Relaxed point defects in Cd2SnGeAs4 (I-4)

Each is one defect in a periodic cell, named by the atoms that it adds and removes. Nearby atoms may have rearranged, and its site needn't be the most stable one. Unless it was free, the lattice is the bulk crystal's, which may come from another functional.

One interstitial Li atom (As48Cd24Ge12LiSn12, charge +1), relaxed in r2SCAN+rVV10:
97
Lattice="-9.0506 -9.0506 -5.807 9.0506 -9.0506 -5.807 6.0337 -6.0337 11.6141" pbc="T T T"
As 1.602 -16.677 -10.106
Cd -0.004 -15.084 -8.725
As 1.617 -19.525 -7.34
As -4.448 -13.487 -7.32
As 1.581 -13.466 -7.341
Cd 3.021 -15.092 -5.891
Sn 6.055 -12.022 -5.863
Sn -0.001 -12.066 -5.809
Cd -3.021 -9.052 -5.805
Cd 3.015 -9.049 -5.802
As 4.626 -19.695 -4.298
As 1.363 -16.519 -4.325
As -1.426 -13.649 -4.302
As 4.663 -13.648 -4.324
As -4.628 -10.478 -4.3
As 1.4 -10.473 -4.296
As 7.439 -10.476 -4.285
As -1.409 -7.634 -4.299
As 4.622 -7.623 -4.295
Li 3.015 -15.083 -2.967
Cd 2.999 -18.142 -2.908
Ge -0.057 -15.091 -2.905
Ge 6.085 -15.075 -2.903
Cd -3.032 -12.065 -2.903
Cd 9.058 -12.07 -2.913
Cd 3.027 -12.026 -2.908
Ge -6.03 -9.049 -2.922
Ge -0.002 -9.049 -2.903
Ge 6.027 -9.046 -2.906
Cd -3.012 -6.035 -2.921
Cd 3.011 -6.037 -2.905
As 4.615 -22.529 -1.522
As -1.441 -16.506 -1.5
As 4.612 -16.483 -1.5
As 1.421 -13.69 -1.5
As 7.474 -13.663 -1.501
As -1.425 -10.468 -1.527
As 4.619 -10.455 -1.503
As -4.588 -7.66 -1.536
As 1.426 -7.647 -1.519
As 7.455 -7.633 -1.524
As -1.418 -4.442 -1.523
Sn 9.028 -9.104 -0.053
Cd 6.043 -18.13 0.017
Sn 9.067 -15.087 0.001
Cd 6.038 -12.065 0.009
Cd -0.009 -12.046 0.018
Sn -3.011 -9.062 -0.002
Sn 3.014 -9.044 0.003
Cd 0.01 -6.04 0
Cd 6.022 -6.042 0.003
Sn 3.017 -3.022 0.001
Cd -0.002 -0.003 -0.002
Sn 3.015 -15.086 0.1
As 4.41 -19.526 1.516
As 1.583 -16.696 1.545
As 7.633 -16.664 1.504
As -1.608 -13.495 1.512
As 4.438 -13.47 1.548
As 10.461 -13.491 1.519
As 1.616 -10.643 1.515
As 7.639 -10.637 1.53
As -1.598 -7.471 1.509
As 4.419 -7.457 1.519
As 1.607 -4.612 1.511
Ge 3.014 -18.111 2.921
Ge 9.043 -18.101 2.881
Cd -0.014 -15.078 2.924
Cd 6.038 -15.089 2.922
Cd 12.071 -15.081 2.901
Ge -3.014 -12.065 2.9
Ge 3.01 -12.057 2.925
Ge 9.052 -12.072 2.906
Cd 0.009 -9.057 2.907
Cd 6.016 -9.051 2.907
Ge 3.012 -6.033 2.904
As 4.437 -16.694 4.297
As 10.451 -16.681 4.271
As 1.588 -13.476 4.298
As 7.629 -13.474 4.296
As -1.589 -10.66 4.284
As 4.442 -10.658 4.304
As 10.465 -10.665 4.304
As 1.597 -7.448 4.288
As 4.439 -4.628 4.288
Sn -0.003 -12.065 5.81
Sn 6.033 -12.07 5.812
Sn 12.072 -12.075 5.803
Cd 9.04 -9.06 5.816
Cd 3.017 -9.049 5.812
Sn 6.019 -6.03 5.814
Cd 3.021 -3.027 5.811
As 1.409 -10.475 7.318
As 7.435 -10.477 7.33
As 4.62 -7.627 7.324
Ge 6.031 -9.046 8.712
As 7.455 -7.65 10.105

One interstitial Al atom (AlAs24Cd12Ge6Sn6, charge +3), relaxed in r2SCAN+rVV10:
49
Lattice="3.0169 -9.0506 -5.807 3.0169 9.0506 -5.807 9.0506 -3.0169 5.807" pbc="T T T"
Cd 6.231 -3.045 -8.763
As 4.477 -4.701 -7.422
As 7.628 -1.369 -7.342
As 4.45 1.449 -7.345
Cd 9.077 -2.977 -5.884
Sn 6.014 0.012 -5.846
Cd 9.056 2.97 -5.831
Sn 6.111 -6.031 -5.715
Cd 3.076 -3.026 -5.698
As 10.621 -1.522 -4.366
As 4.654 4.396 -4.389
As 4.616 -7.592 -4.251
As 13.376 -4.492 -4.279
As 7.477 -4.335 -4.321
As 4.664 -1.566 -4.275
As 7.421 1.583 -4.33
Ge 12.036 -2.862 -2.966
Cd 9.01 0.018 -2.963
Ge 6.016 2.995 -2.964
Ge 6.05 -9.052 -2.94
Cd 3.031 -5.981 -2.875
Cd 8.906 -6.013 -2.922
Ge 6.057 -2.989 -2.876
Al 12.095 -6.046 -2.801
Cd 3.041 -0.059 -2.844
As 10.661 -4.381 -1.593
As 10.683 1.544 -1.609
As 7.41 4.429 -1.586
As 10.652 -10.566 -1.472
As 7.47 -7.675 -1.524
As 4.668 -4.435 -1.521
As 1.453 -1.67 -1.505
As 7.513 -1.584 -1.494
As 4.586 1.64 -1.523
Sn 9.061 2.989 -0.234
Sn 9.093 -9.048 -0.047
Sn 3.084 -3.041 -0.022
Cd 0.143 -0.034 0.001
Cd 5.967 -0.002 -0.031
Cd 12.033 -0.019 -0.023
Sn 8.97 -3.063 0.071
As 10.484 -7.477 1.488
As 7.612 -4.684 1.536
As 10.54 -1.54 1.482
As 4.449 -1.435 1.528
As 7.77 1.431 1.557
Ge 9.091 -6.058 2.871
Cd 6.046 -3.037 2.886
Ge 9.094 -0.217 2.884

One interstitial Al atom (AlAs24Cd12Ge6Sn6, charge -1), loosely relaxed in r2SCAN+rVV10:
49
Lattice="3.0169 -9.0506 -5.807 3.0169 9.0506 -5.807 9.0506 -3.0169 5.807" pbc="T T T"
Cd 6.232 -2.868 -8.836
As 4.676 -4.513 -7.479
As 4.553 1.354 -7.447
As 7.727 -1.34 -7.297
Cd 3.281 3.142 -6.032
Sn 6.055 -6.099 -5.934
Sn 6.007 -0.061 -5.822
Cd 9.066 -3.016 -5.73
Sn 11.643 -0.622 -5.622
As 4.605 -7.701 -4.466
As 4.768 4.595 -4.451
As 4.601 -1.745 -4.365
As 7.45 -4.567 -4.347
As 13.445 -4.357 -4.289
As 7.415 1.606 -4.335
As 10.231 -1.717 -3.73
Cd 2.915 -6.066 -3.242
Ge 11.914 2.936 -3.118
Ge 5.988 -3.182 -2.966
Cd 2.963 -0.115 -3.023
Ge 6.018 3.093 -3.011
Ge 6.062 -8.862 -2.847
Cd 9.104 -5.954 -2.849
Ge 11.986 -3.073 -2.79
Cd 8.698 0.136 -2.586
Al 9.241 -8.908 -2.489
Cd 9.37 6.067 -2.514
As 4.411 -4.511 -1.711
As 1.332 -1.774 -1.747
As 4.607 1.574 -1.675
As 11.072 -10.148 -1.491
As 10.587 1.607 -1.526
As 7.469 4.47 -1.511
As 7.259 -1.744 -1.436
As 7.457 -7.569 -1.278
As 10.712 -4.556 -1.347
Sn 3.21 -2.714 -0.129
Cd 12.052 -6.394 0.026
Cd 5.848 -5.814 -0.024
Sn 9.043 -3.036 -0.029
Cd 5.953 0.045 -0.033
Sn 9.065 3.082 -0.001
As 10.739 -1.444 1.18
As 10.118 -7.679 1.292
As 7.511 -4.515 1.49
As 7.787 1.329 1.52
As 4.759 -1.206 1.945
Ge 9.495 -0.047 2.694
Cd 9.095 -3.217 5.648

One interstitial C atom (As24CCd12Ge6Sn6, charge +2), loosely relaxed in r2SCAN+rVV10:
49
Lattice="3.0169 -9.0506 -5.807 3.0169 9.0506 -5.807 9.0506 -3.0169 5.807" pbc="T T T"
Ge 9.012 0.013 -8.713
Cd 6.124 -3.066 -8.616
As 4.42 -4.588 -7.285
As 4.411 1.491 -7.321
As 7.537 -1.232 -7.228
Cd 8.904 -2.991 -5.872
Sn 6.013 -6.004 -5.806
Cd 15.031 -2.975 -5.795
Cd 3.058 -2.923 -5.784
Sn 5.98 6.053 -5.804
Sn 6.041 0.275 -5.633
As 10.909 -1.858 -4.479
As 4.547 4.397 -4.382
As 4.623 -7.62 -4.313
As 13.585 -4.591 -4.321
As 7.426 -4.427 -4.266
As 4.66 -1.484 -4.257
As 8.774 1.336 -4.093
C 6.983 1.653 -4.115
Ge 5.952 2.918 -2.993
Cd 3.018 -6.057 -2.948
Cd 9.09 -5.975 -2.918
Ge 12.239 -3.151 -2.907
Ge 6.021 -2.992 -2.911
Cd 2.938 -0.027 -2.881
Cd 8.974 6.066 -2.868
Cd 9.502 -0.919 -2.584
As 10.23 1.709 -1.861
As 7.509 -7.649 -1.59
As 4.527 -4.379 -1.562
As 7.305 4.439 -1.602
As 10.631 -10.445 -1.543
As 10.657 -4.396 -1.505
As 1.324 -1.625 -1.497
As 4.527 1.597 -1.528
As 7.359 -1.627 -1.386
Cd 6.259 -5.786 -0.281
Cd 11.864 0.056 -0.14
Sn 9.098 -9.007 -0.03
Cd 5.948 0.092 0.049
Sn 8.885 3.091 -0.007
Sn 9.05 -3.018 0.053
As 10.493 -7.43 1.5
As 4.375 -1.42 1.523
As 10.45 -1.376 1.523
As 7.615 1.434 1.535
As 7.623 -4.555 1.572
Ge 9.038 -6.055 2.846
Ge 9.049 0.034 2.916

One interstitial C atom (As24CCd12Ge6Sn6, charge +4), loosely relaxed in r2SCAN+rVV10:
49
Lattice="3.0169 -9.0506 -5.807 3.0169 9.0506 -5.807 9.0506 -3.0169 5.807" pbc="T T T"
Cd 6.612 -2.879 -8.868
Cd 5.993 3.053 -8.616
As 4.373 -4.493 -7.624
As 4.339 1.453 -7.324
As 7.645 -1.239 -7.222
Cd 9.056 -2.969 -5.854
Sn 5.905 0.076 -5.798
Sn 12.091 -0.033 -5.75
Sn 6.279 -6.055 -5.586
As 4.639 4.322 -4.477
As 4.623 -1.631 -4.318
As 10.66 -1.64 -4.309
As 7.439 1.571 -4.349
As 4.638 -7.54 -4.187
As 7.548 -4.315 -4.223
As 13.262 -4.828 -4.071
C 12.654 -6.476 -3.223
Cd 9.012 -0.044 -3.007
Ge 6.035 3 -3.016
Ge 6.084 -9.016 -2.876
Ge 6.039 -2.964 -2.854
Cd 2.943 -0.145 -2.947
Cd 9.027 -6.004 -2.807
Ge 11.963 -3.022 -2.825
As 10.624 1.574 -1.692
As 4.443 1.712 -1.671
As 7.33 4.521 -1.673
As 7.547 -7.671 -1.495
As 4.682 -4.455 -1.521
As 1.442 -1.721 -1.492
As 7.441 -1.497 -1.482
As 10.589 -10.651 -1.356
As 10.54 -4.369 -1.437
Sn 9.01 3.096 -0.379
Cd 5.634 -0.081 -0.254
Cd 6.069 -6.082 -0.025
Cd 12.029 -5.99 -0.026
Sn 3.106 -3.069 -0.025
Cd 0.296 0.023 -0.028
Cd 11.863 0.014 -0.042
Sn 8.935 -2.97 0.053
As 10.53 -7.486 1.487
As 7.628 -4.655 1.504
As 10.454 -1.49 1.54
As 4.429 -1.432 1.566
As 8.136 1.725 1.782
Ge 9.088 -6.052 2.823
Cd 6.083 -3.04 2.844
Ge 9.006 -0.273 3.039

One interstitial C atom (As24CCd12Ge6Sn6), loosely relaxed in r2SCAN+rVV10:
49
Lattice="3.0169 -9.0506 -5.807 3.0169 9.0506 -5.807 9.0506 -3.0169 5.807" pbc="T T T"
Cd 6.151 -3.039 -8.69
Ge 9.081 -0.069 -8.661
Cd 6.095 2.914 -8.68
As 4.556 -4.697 -7.351
As 7.583 -1.367 -7.241
As 4.325 1.591 -7.218
Cd 3.223 -2.946 -5.963
Cd 9.072 -2.985 -5.786
Sn 5.985 0.132 -5.787
Cd 3.01 8.834 -5.753
Sn 6.049 -6.083 -5.74
As 4.64 -7.75 -4.278
As 7.469 -4.438 -4.26
As 10.716 -1.554 -4.254
As 4.649 -1.537 -4.276
As 7.464 1.648 -4.254
As 4.718 4.428 -4.262
As 13.434 -4.524 -4.16
As 10.452 -7.73 -3.906
Ge 6.06 -2.993 -2.911
Ge 12.119 -2.959 -2.853
Cd 8.987 -0.095 -2.943
Cd 3.034 0.003 -2.847
Ge 6.068 3.014 -2.803
Cd 9.15 5.86 -2.849
Cd 8.905 -5.964 -2.654
As 10.181 2.38 -2.378
As 4.645 -4.431 -1.542
As 10.685 -4.366 -1.501
As 1.468 -1.697 -1.546
As 7.438 -1.564 -1.463
As 10.684 -10.607 -1.431
As 7.385 -7.69 -1.37
As 4.641 1.575 -1.435
As 7.512 4.362 -1.355
C 10.387 1.786 -0.664
Sn 9.12 -9.083 -0.022
Sn 3.084 -3.037 0.007
Sn 9.175 -2.869 -0.033
Cd 6.064 -5.915 0.079
Cd 6.023 -0.013 0.134
Cd 11.87 0.352 0.051
Sn 8.844 2.839 0.391
As 10.77 -7.557 1.296
As 7.876 -4.539 1.415
As 4.483 -1.534 1.626
As 10.54 -1.354 1.569
Ge 9.372 -6.118 2.593
Ge 9.054 -0.098 3.017

One interstitial C atom (As24CCd12Ge6Sn6, charge -2), loosely relaxed in r2SCAN+rVV10:
49
Lattice="3.0169 -9.0506 -5.807 3.0169 9.0506 -5.807 9.0506 -3.0169 5.807" pbc="T T T"
Cd 5.86 -3.074 -8.756
Ge 8.976 0.008 -8.743
Cd 6.001 3.01 -8.639
As 7.597 -1.535 -7.453
As 4.502 -4.753 -7.263
As 4.376 1.358 -7.311
Sn 6.294 -6.339 -6.031
Sn 5.914 -0.242 -5.952
Cd 3.047 -8.996 -5.77
Sn 12.01 0.013 -5.825
Cd 3.096 3.069 -5.75
Cd 8.835 -2.932 -5.612
Cd 8.974 2.959 -5.628
As 4.518 -1.798 -4.372
As 4.626 -7.532 -4.284
As 7.305 -4.55 -4.318
As 13.464 -4.424 -4.323
As 10.645 -1.602 -4.297
As 4.618 4.608 -4.29
C 7.703 2.521 -3.963
As 7.066 0.787 -3.864
Cd 3.091 0.016 -3.05
Ge 6.382 3.46 -3.014
Cd 8.951 -6.003 -2.879
Ge 5.977 -3.106 -2.908
Ge 12.038 -3.043 -2.943
Ge 12.037 3.049 -2.885
Cd 9.225 -0.17 -2.709
As 5.232 1.36 -2.187
As 1.435 -1.499 -1.582
As 10.649 -10.408 -1.516
As 7.346 -7.622 -1.464
As 10.659 -4.489 -1.521
As 7.48 -1.761 -1.454
As 10.654 1.644 -1.451
As 4.581 -4.447 -1.428
As 7.483 4.778 -1.325
Cd 11.989 -6.239 -0.058
Cd 6.109 0.042 -0.083
Sn 9.116 -3.081 0.042
Sn 2.985 -2.914 -0.045
Sn 8.993 3.092 -0.044
As 7.653 -4.585 1.541
As 10.463 -1.368 1.503
As 4.432 -1.314 1.452
As 7.605 1.496 1.521
As 10.385 -7.499 1.572
Cd 6.049 -2.911 2.86
Ge 9.048 0.055 2.885

One interstitial C atom (As24CCd12Ge6Sn6, charge -1, atomic moments summing to 0.5 μB), loosely relaxed in r2SCAN+rVV10:
49
Lattice="3.0169 -9.0506 -5.807 3.0169 9.0506 -5.807 9.0506 -3.0169 5.807" pbc="T T T"
Cd 5.908 -3.032 -8.729
Cd 6.056 3.024 -8.68
As 7.688 -1.535 -7.446
As 4.505 -4.723 -7.286
As 4.471 1.359 -7.309
Sn 6.287 -6.276 -6.034
Sn 5.956 -0.311 -5.964
Cd 3.04 -8.981 -5.767
Sn 12.017 0.015 -5.818
Cd 3.112 2.995 -5.756
Cd 8.93 -2.96 -5.612
Cd 8.934 2.984 -5.649
As 4.509 -1.796 -4.372
As 4.663 -7.539 -4.314
As 7.337 -4.526 -4.326
As 13.475 -4.41 -4.309
As 10.679 -1.596 -4.259
As 4.604 4.608 -4.322
C 7.428 2.514 -4.179
As 6.948 0.739 -3.826
Cd 3.047 -0.003 -3.056
Ge 6.261 3.456 -2.982
Ge 6.005 -9.021 -2.947
Cd 8.957 -5.992 -2.865
Ge 5.998 -3.08 -2.928
Ge 12.071 -3.036 -2.898
Ge 12.048 3.041 -2.872
Cd 9.218 -0.128 -2.716
As 5.106 1.409 -2.081
As 1.42 -1.505 -1.56
As 10.655 -10.397 -1.512
As 10.667 -4.483 -1.503
As 4.597 -4.419 -1.461
As 7.486 -1.736 -1.472
As 7.354 -7.607 -1.446
As 10.671 1.635 -1.425
As 7.519 4.717 -1.356
Sn 3.008 -2.906 -0.055
Cd 6.115 0.034 -0.066
Cd 11.978 -6.252 -0.047
Sn 9.082 -3.096 0.03
Sn 9.012 3.069 -0.003
As 7.636 -4.616 1.547
As 10.435 -1.388 1.489
As 4.454 -1.331 1.461
As 7.598 1.49 1.537
As 10.387 -7.509 1.583
Cd 6.075 -2.914 2.867
Ge 9.054 0.056 2.883

One interstitial C atom (As24CCd12Ge6Sn6, charge +1, atomic moments summing to 0.5 μB), relaxed in r2SCAN+rVV10:
49
Lattice="3.0169 -9.0506 -5.807 3.0169 9.0506 -5.807 9.0506 -3.0169 5.807" pbc="T T T"
Ge 9.011 0.012 -8.69
Cd 5.995 2.965 -8.707
Cd 6.117 -3.029 -8.582
As 4.422 -4.597 -7.281
As 4.401 1.444 -7.264
As 7.556 -1.244 -7.186
Cd 8.942 -3.047 -5.891
Sn 6.005 -6.027 -5.8
Cd 3.017 -2.976 -5.774
Cd 15.041 -2.996 -5.791
Sn 5.969 6.056 -5.792
Sn 6.021 0.223 -5.581
As 10.92 -1.887 -4.483
As 4.512 4.438 -4.357
As 4.605 -7.622 -4.285
As 13.578 -4.585 -4.306
As 7.421 -4.444 -4.266
As 4.631 -1.555 -4.251
C 6.906 1.661 -4.161
As 8.737 1.483 -4.112
Ge 5.937 2.937 -3.046
Cd 9.089 -6.004 -2.93
Ge 12.233 -3.151 -2.889
Ge 5.993 -3.038 -2.892
Cd 9.292 -0.817 -2.861
Cd 2.966 -0.022 -2.881
Cd 8.993 6.074 -2.874
As 10.315 1.657 -1.782
As 7.504 -7.642 -1.564
As 7.34 4.412 -1.632
As 10.645 -10.442 -1.532
As 4.512 -4.417 -1.526
As 10.658 -4.416 -1.513
As 1.347 -1.612 -1.506
As 4.546 1.616 -1.533
As 7.361 -1.65 -1.412
Cd 6.31 -5.735 -0.239
Cd 11.878 0.121 -0.172
Sn 9.09 -9.019 -0.017
Sn 9.123 -2.961 0.026
Cd 5.962 0.082 0.025
Sn 8.932 3.069 -0.031
As 10.464 -7.446 1.538
As 4.378 -1.411 1.524
As 10.514 -1.347 1.518
As 7.635 1.427 1.519
As 7.699 -4.472 1.555
Ge 9.016 -6.031 2.867
Ge 9.066 0.021 2.904

One interstitial C atom (As24CCd12Ge6Sn6, charge +3, atomic moments summing to 0.6 μB), loosely relaxed in r2SCAN+rVV10:
49
Lattice="3.0169 -9.0506 -5.807 3.0169 9.0506 -5.807 9.0506 -3.0169 5.807" pbc="T T T"
Cd 6.539 -2.896 -8.75
Cd 6.003 3.014 -8.613
As 4.4 -4.397 -7.745
As 4.35 1.433 -7.294
As 7.725 -1.284 -7.172
Cd 9.043 -3.063 -5.76
Sn 12.105 -0.053 -5.751
Sn 5.956 0.047 -5.804
Sn 5.951 -5.967 -5.699
As 4.648 4.395 -4.449
As 4.636 -1.629 -4.316
As 10.651 -1.638 -4.297
As 7.422 1.589 -4.327
As 7.455 -4.43 -4.249
As 4.631 -7.629 -4.137
As 13.237 -4.814 -4.1
C 12.54 -6.473 -3.344
Cd 9.014 -0.025 -2.994
Ge 5.995 3.014 -2.998
Ge 6.113 -9.048 -2.853
Ge 6.064 -2.98 -2.873
Cd 3.024 -0.076 -2.925
Cd 9.003 -6.001 -2.822
Ge 11.963 -3.019 -2.822
As 10.657 1.574 -1.679
As 7.331 4.545 -1.69
As 4.445 1.757 -1.592
As 7.557 -7.679 -1.479
As 4.685 -4.454 -1.532
As 1.484 -1.695 -1.522
As 7.445 -1.506 -1.485
As 10.538 -4.38 -1.448
As 10.641 -10.647 -1.349
Sn 9.011 3.108 -0.411
Cd 5.712 -0.001 -0.221
Cd 6.061 -6.083 -0.023
Cd 12.06 -5.994 -0.048
Sn 3.133 -3.046 -0.032
Sn 8.951 -2.974 0.047
Cd 0.275 -0.052 0.027
Cd 11.911 0.029 -0.002
As 10.56 -7.502 1.478
As 7.646 -4.665 1.504
As 10.462 -1.491 1.537
As 4.476 -1.415 1.551
As 8.023 1.685 1.691
Ge 9.124 -6.059 2.819
Cd 6.115 -3.021 2.844
Ge 9.023 -0.236 3.016

One interstitial Ni atom (As24Cd12Ge6NiSn6, charge +2, atomic moments summing to 1.6 μB), loosely relaxed in r2SCAN+rVV10:
49
Lattice="3.0169 -9.0506 -5.807 3.0169 9.0506 -5.807 9.0506 -3.0169 5.807" pbc="T T T"
Cd 6.035 -0.023 -11.581
Cd 6.032 -3.023 -8.751
Cd 6.019 3.029 -8.704
As 4.387 -4.552 -7.351
As 7.599 -1.404 -7.377
As 4.441 1.397 -7.335
Sn 5.91 -6.008 -5.839
Cd 3.024 -2.968 -5.752
Cd 9.062 -2.907 -5.843
Sn 6.024 -0.02 -5.827
Sn 12.065 0.024 -5.781
Ni 9.122 -6.006 -5.699
As 7.462 -4.452 -4.415
As 7.469 1.575 -4.363
As 4.583 4.45 -4.367
As 4.603 -7.624 -4.277
As 13.449 -4.435 -4.276
As 10.654 -1.577 -4.28
As 4.683 -1.599 -4.238
Ge 6.019 3.005 -3.068
Ge 6.033 -9.026 -2.9
Cd 9.069 -6.023 -2.875
Ge 12.038 -3.021 -2.889
Cd 3.052 -0.008 -2.855
Cd 9.027 0.007 -2.928
Ge 6.08 -3.051 -2.844
As 10.665 1.572 -1.571
As 7.481 -7.628 -1.523
As 4.611 -4.448 -1.51
As 10.622 -4.42 -1.484
As 1.424 -1.59 -1.507
As 7.513 -1.615 -1.501
As 7.385 4.333 -1.513
As 10.625 -10.469 -1.448
As 4.7 1.724 -1.448
Cd 6.071 -6.017 -0.015
Sn 3.014 -3.017 -0.029
Cd 5.994 -0.133 0.004
Cd 12.043 -0.044 -0.029
Sn 9.143 2.983 -0.029
Sn 9.057 -3.014 0.078
As 7.623 1.42 1.418
As 10.469 -7.44 1.524
As 7.606 -4.605 1.564
As 4.389 -1.456 1.551
As 10.474 -1.39 1.579
Ge 9.064 -6.023 2.897
Cd 6.035 -2.979 2.943
Ge 9.005 -0.01 2.961

One interstitial Ni atom (As24Cd12Ge6NiSn6, charge +1, atomic moments summing to 0.9 μB), loosely relaxed in r2SCAN+rVV10:
49
Lattice="3.0169 -9.0506 -5.807 3.0169 9.0506 -5.807 9.0506 -3.0169 5.807" pbc="T T T"
Cd 6.037 -3.007 -8.767
Ge 8.885 -0.019 -8.708
Cd 6.007 3.018 -8.72
As 4.524 -4.595 -7.288
As 7.553 -1.445 -7.287
As 4.43 1.404 -7.338
Sn 6.079 -6.049 -5.799
Cd 3.069 -3.019 -5.79
Cd 9.033 -3.027 -5.808
Sn 5.996 0.005 -5.801
Cd 3.049 3.059 -5.847
Sn 12.056 -0.01 -5.696
As 4.545 -7.614 -4.358
As 7.469 -4.462 -4.264
As 13.416 -4.475 -4.305
As 4.633 -1.59 -4.254
As 10.616 -1.62 -4.258
As 7.456 1.598 -4.335
As 4.643 4.465 -4.316
Ni 9.016 -9.041 -2.908
Cd 9.082 -6 -2.863
Ge 6.051 -3.028 -2.902
Ge 12.052 -3.037 -2.899
Cd 3.043 0.008 -2.882
Cd 9.02 0.017 -2.909
Ge 6.045 3.02 -2.945
Cd 9.03 5.983 -2.909
As 10.589 -10.355 -1.581
As 7.461 -7.739 -1.564
As 10.641 1.606 -1.55
As 4.613 -4.445 -1.548
As 10.669 -4.436 -1.469
As 1.415 -1.581 -1.532
As 7.468 -1.61 -1.503
As 4.652 1.606 -1.514
As 7.43 4.426 -1.518
Cd 6.065 -6.001 -0.017
Sn 3.039 -3.003 -0.038
Sn 9.084 -2.987 0.002
Cd 6.052 -0.008 -0.002
Sn 9.013 2.979 -0.044
Cd 11.98 5.974 -0.024
As 10.465 -7.414 1.523
As 7.656 -4.577 1.497
As 10.539 -1.414 1.501
As 4.381 -1.375 1.581
As 7.673 1.385 1.606
Ge 9.041 -6.011 2.892
Ge 9.197 0.009 2.927

One interstitial Ni atom (As48Cd24Ge12NiSn12), loosely relaxed in r2SCAN+rVV10:
97
Lattice="-9.0506 -9.0506 -5.807 9.0506 -9.0506 -5.807 6.0337 -6.0337 11.6141" pbc="T T T"
As 1.627 -16.683 -10.122
Cd -0.006 -15.157 -8.728
As 1.586 -19.507 -7.349
As -4.437 -13.473 -7.335
As 1.547 -13.438 -7.34
Ni 3.427 -12.308 -6.574
Sn 6.007 -12.065 -5.861
Cd 3.006 -21.104 -5.822
Sn 0.01 -18.103 -5.812
Cd 3.041 -15.05 -5.819
Sn -6.032 -12.067 -5.817
Sn -0.056 -12.067 -5.798
Cd 3.026 -9.109 -5.842
As 4.62 -19.683 -4.309
As 1.416 -16.485 -4.323
As -1.442 -13.663 -4.27
As 4.641 -13.645 -4.277
As -4.629 -10.471 -4.301
As 1.393 -10.484 -4.314
As 7.41 -10.489 -4.308
As -1.412 -7.617 -4.297
As 4.606 -7.64 -4.308
Cd 3.004 -18.089 -2.934
Ge 0.006 -15.081 -2.913
Ge 6.042 -15.098 -2.892
Cd -3.032 -12.052 -2.891
Cd 3.01 -12.063 -2.913
Cd 9.034 -12.061 -2.931
Ge 6.025 -9.051 -2.914
Ge -6.024 -9.043 -2.903
Ge 0.006 -9.039 -2.909
Cd -3.029 -6.016 -2.924
Cd 3.021 -6.038 -2.915
As 4.673 -22.474 -1.476
As -1.408 -16.5 -1.531
As 4.6 -16.507 -1.524
As 1.424 -13.675 -1.523
As 7.467 -13.672 -1.526
As 4.608 -10.462 -1.523
As -1.421 -10.447 -1.525
As 7.444 -7.659 -1.508
As -4.604 -7.629 -1.526
As 1.429 -7.637 -1.519
As -1.422 -4.428 -1.534
Cd 6.015 -18.12 -0.015
Sn -2.996 -15.081 -0.023
Sn 3.021 -15.085 -0.009
Sn 9.052 -15.074 -0.006
Cd -0.001 -12.063 -0.013
Cd 6.043 -12.068 -0.007
Sn -3.014 -9.041 -0.009
Sn 3.021 -9.049 -0.007
Cd 0.002 -6.025 -0.012
Cd 6.026 -6.035 -0.005
Cd -0.003 -0.033 0.019
As 4.438 -19.534 1.541
As 1.609 -16.681 1.497
As 7.607 -16.662 1.475
As -1.608 -13.484 1.507
As 4.434 -13.496 1.503
As 10.456 -13.484 1.515
As 1.611 -10.643 1.5
As 7.653 -10.643 1.508
As -1.604 -7.453 1.504
As 4.422 -7.455 1.511
As 1.609 -4.601 1.506
Ge 9.089 -18.062 2.773
Cd 12.247 -14.94 2.798
Ge 3.016 -18.089 2.903
Cd -0.001 -15.089 2.883
Cd 6.037 -15.072 2.92
Ge 3.023 -12.067 2.886
Ge 9.052 -12.064 2.916
Ge -3 -12.031 2.891
Cd 0.023 -9.032 2.885
Cd 6.041 -9.047 2.886
Ge 3.021 -6.019 2.898
As 10.563 -16.549 4.136
As 4.421 -16.671 4.286
As 1.598 -13.483 4.261
As 7.636 -13.473 4.306
As 4.456 -10.664 4.263
As 10.489 -10.655 4.281
As -1.576 -10.628 4.266
As 1.599 -7.425 4.281
As 4.438 -4.619 4.294
Cd 3.007 -15.068 5.81
Sn -0.001 -12.073 5.759
Sn 6.031 -12.066 5.802
Sn 12.061 -12.063 5.823
Cd 9.052 -9.062 5.802
Cd 3.032 -9.049 5.759
As 1.422 -10.484 7.243
As 7.442 -10.475 7.316
As 4.646 -7.639 7.283
Ge 6.04 -9.05 8.71
As 7.462 -7.637 10.087

One interstitial Fe atom (As24Cd12FeGe6Sn6, charge +2, atomic moments summing to 3.6 μB), loosely relaxed in r2SCAN+rVV10:
49
Lattice="3.0169 -9.0506 -5.807 3.0169 9.0506 -5.807 9.0506 -3.0169 5.807" pbc="T T T"
Cd 6.027 -3.021 -8.743
Ge 8.845 -0.012 -8.708
Cd 5.991 3.032 -8.72
As 4.521 -4.612 -7.265
As 7.528 -1.431 -7.279
As 4.421 1.429 -7.33
Sn 6.091 -6.062 -5.796
Cd 3.066 -3.03 -5.78
Cd 9.011 -3.006 -5.814
Sn 5.973 0.017 -5.799
Cd 3.041 3.073 -5.827
Sn 12.038 -0.005 -5.685
As 4.535 -7.594 -4.352
As 7.469 -4.458 -4.273
As 13.41 -4.481 -4.272
As 4.631 -1.596 -4.259
As 10.608 -1.626 -4.262
As 7.463 1.588 -4.343
As 4.65 4.472 -4.301
Fe 9.069 -9.052 -3.011
Ge 6.053 3.008 -2.959
Cd 9.096 -5.946 -2.86
Ge 6.057 -3.021 -2.913
Ge 12.052 -3.019 -2.888
Cd 3.046 -0.012 -2.883
Cd 9.022 0.016 -2.914
Ge 12.049 3.033 -2.883
Cd 9.027 5.958 -2.917
As 10.616 -10.396 -1.555
As 7.458 -7.728 -1.594
As 4.634 -4.452 -1.563
As 10.688 -4.426 -1.455
As 1.429 -1.586 -1.512
As 7.488 -1.627 -1.514
As 4.646 1.605 -1.535
As 10.616 1.602 -1.526
As 7.397 4.444 -1.528
Sn 3.046 -3.047 -0.058
Cd 6.067 -0.007 -0.069
Sn 9.013 3.043 -0.066
Cd 6.064 -5.994 -0.006
Sn 9.087 -2.997 0.01
Cd 11.999 5.944 0.017
As 10.448 -7.408 1.528
As 7.665 -4.588 1.509
As 10.547 -1.431 1.505
As 4.347 -1.364 1.578
As 7.712 1.393 1.6
Ge 9.222 -0.005 2.931
